Relaxed surfaces of Cs4Rb8SbAs7Cu12O32 (R3m)

Miller indices refer to the conventional cell with roughly a = 12.3 Å, c = 26.8 Å. A slab's termination, or an adsorbate's site, needn't be the most stable one. Unless it was free, the lattice is the bulk crystal's, which may come from another functional.

A (11-23) slab (21 As, 12 Cs, 36 Cu, 96 O, 24 Rb and 3 Sb atoms), relaxed in r2SCAN with the first 80 atoms held:
192
Lattice="11.3846 0 0 -4.6811 20.3214 0 0 0 31.5998" pbc="T T F"
O 9.852 3.228 13.029
O 1.814 13.383 13.005
O 7.083 3.3 13.164
O -0.945 13.459 13.172
O 0.32 8.253 13.26
O 3.658 18.425 13.27
Cs 1.012 20.302 13.327
Cu 1.682 5.076 13.365
Cs -2.306 10.13 13.379
Cu 5.074 15.349 13.363
O 3.034 1.905 13.477
O 7.649 6.874 13.592
O 6.45 11.955 13.595
O -0.399 17.04 13.569
O 4.888 6.93 13.717
O -3.158 17.096 13.723
O 0.32 5.711 14.404
O 3.671 15.891 14.409
Rb 9.856 0.504 14.49
As 6.363 7.294 14.527
As -1.678 17.458 14.514
Cu 1.676 2.266 14.647
Rb 4.998 4.022 14.632
Cu 3.36 7.342 14.633
Rb 1.677 10.725 14.6
Cu 6.695 17.5 14.639
As 0.355 7.394 14.747
Cu 5.074 12.348 14.714
Rb -2.969 14.161 14.732
As 3.689 17.573 14.763
O 6.388 8.976 14.87
O -1.647 19.138 14.866
O 1.833 7.754 15.547
O 5.171 17.925 15.56
O -0.926 7.816 15.687
O 2.402 17.979 15.703
O 0.301 2.623 15.801
O 3.671 12.771 15.812
Cs 9.079 4.554 15.888
Cu 5.022 9.616 15.904
Cs 1.031 14.682 15.89
Cu -3.005 19.774 15.913
O 7.842 1.169 15.967
O 6.388 6.436 16.013
O -1.635 16.593 16.001
O 4.774 1.242 16.129
O -0.399 11.381 16.116
O 8.226 11.459 16.26
O 0.301 0.08 16.946
Sb 6.413 1.64 17.014
O 3.658 10.239 16.954
Cu 3.288 1.67 17.082
Rb 1.677 5.074 17.143
As -1.678 11.811 17.055
Rb 5.018 15.238 17.127
Cu 5.022 6.785 17.177
Rb 8.396 8.497 17.199
Cu 6.695 11.876 17.169
Cu -2.999 16.951 17.166
Rb 0.317 18.598 17.217
As 0.326 1.764 17.289
As 3.689 11.921 17.307
O 6.45 3.506 17.397
O -1.635 13.497 17.394
O 1.814 2.117 18.075
O 5.171 12.283 18.099
O 10.44 2.192 18.242
O 2.402 12.355 18.234
O 3.658 7.158 18.34
O 7.024 17.308 18.329
Cu 5.074 4.083 18.433
Cs 1.012 9.036 18.396
Cu -2.999 14.131 18.434
Cs 4.398 19.185 18.448
O -1.647 10.96 18.546
O -0.399 5.773 18.639
O 6.45 0.689 18.664
O 2.968 15.929 18.662
O 8.226 5.829 18.793
O 0.207 15.985 18.787
Cs 2.253 0.532 8.447
O 0.324 19.948 8.382
O 4.291 7.91 8.61
Cs 5.499 10.681 8.557
O -3.745 18.083 8.614
O 1.503 7.763 8.811
O 4.863 18.023 8.81
O -0.205 4.725 8.949
Cu -1.395 6.057 8.943
Cu 1.966 16.276 8.923
O 3.153 14.946 8.999
O 0.394 17.192 9.013
O 8.451 6.963 9.175
Rb 5.691 15.295 9.307
Rb 2.319 4.998 9.434
As 2.969 8.282 9.516
As 8.365 8.706 9.463
As 6.338 18.521 9.518
Rb 6.501 1.578 9.568
Rb -1.398 11.674 9.552
As 0.347 18.809 9.592
Cu -0.021 8.257 9.678
Cu 3.339 18.429 9.712
Cu 9.938 3.888 9.892
O 2.941 9.968 9.872
Cu 1.885 14.093 9.89
O 6.341 20.206 9.863
O -1.513 8.903 10.452
O 1.818 18.989 10.527
O 7.147 8.877 10.643
O 8.327 3.542 10.711
O 7.695 12.556 10.661
O 0.274 13.68 10.689
O -0.922 18.959 10.67
Cu 9.672 0.46 10.935
Cs 6.002 5.966 10.856
Cs -2.087 16.133 10.854
O 4.237 2.36 10.964
O 3.108 7.466 11.035
Cu 1.618 10.561 10.968
O 6.457 17.707 11.041
O 4.748 12.407 11.06
O 1.511 2.39 11.174
Sb 6.381 12.891 11.919
O 8.342 1.12 12.002
As 2.992 2.754 11.974
Cu -0.03 2.875 12.036
O 0.294 11.272 12.015
Cu 3.257 12.944 11.955
Rb 9.741 6.354 12.135
Cu 1.716 7.838 12.152
Rb 5.026 9.5 12.193
Rb 1.74 16.454 12.183
Cu 5.054 18.033 12.153
Rb -2.975 19.766 12.169
As 8.368 2.818 12.263
O 3.039 4.435 12.322
As 0.326 12.975 12.252
O 6.425 14.753 12.301
O 3.624 4.568 19.414
O -1.582 8.162 19.402
O 6.973 14.737 19.415
As 9.71 6.44 19.492
Rb 0.232 12.857 19.495
As 1.675 16.297 19.639
Cu 5.028 1.16 19.675
Rb 8.377 3.071 19.746
Cu 6.671 6.224 19.66
Cu 8.403 11.379 19.72
Cu -1.36 16.313 19.653
As 3.681 6.237 19.795
As 7.036 16.411 19.796
Rb -2.89 19.672 19.786
O 1.713 17.976 20.021
Rb 4.509 9.484 20.423
O 5.155 6.539 20.625
O -2.866 16.714 20.601
O 3.625 1.629 20.713
Cs 0.973 3.226 20.81
O 2.412 6.552 20.797
Cu -1.377 9.455 20.77
Cs 4.28 13.404 20.773
O 5.763 16.736 20.796
O 10.922 0.17 20.907
O 7.145 11.736 20.944
Cu 0.412 18.829 21.004
O 1.739 15.467 21.142
O 9.539 6.239 21.199
O 1.888 9.862 21.168
Cu 8.362 7.717 21.578
O 3.604 20.244 21.621
O 7.151 9.058 21.832
O 1.585 12.705 21.916
As 9.8 0.71 22.011
O -0.704 10.597 22.048
Cu 0.54 14.259 22.032
O -0.934 19.535 22.028
O 9.63 2.363 22.122
Cu 6.728 0.61 22.185
Rb 3.616 17.505 22.207
As 3.737 0.906 22.292
Rb 4.631 4.102 22.324
As 6.962 10.694 22.329
Rb 0.569 7.434 22.391
Rb 7.77 14.463 22.365
Sb 1.263 10.905 22.603
O -0.98 13.651 22.686
O 5.403 10.944 22.802
Cu -1.688 12.035 22.782
O 5.274 1.415 22.89
O 2.519 1.578 23.159
O 8.162 11.196 23.429
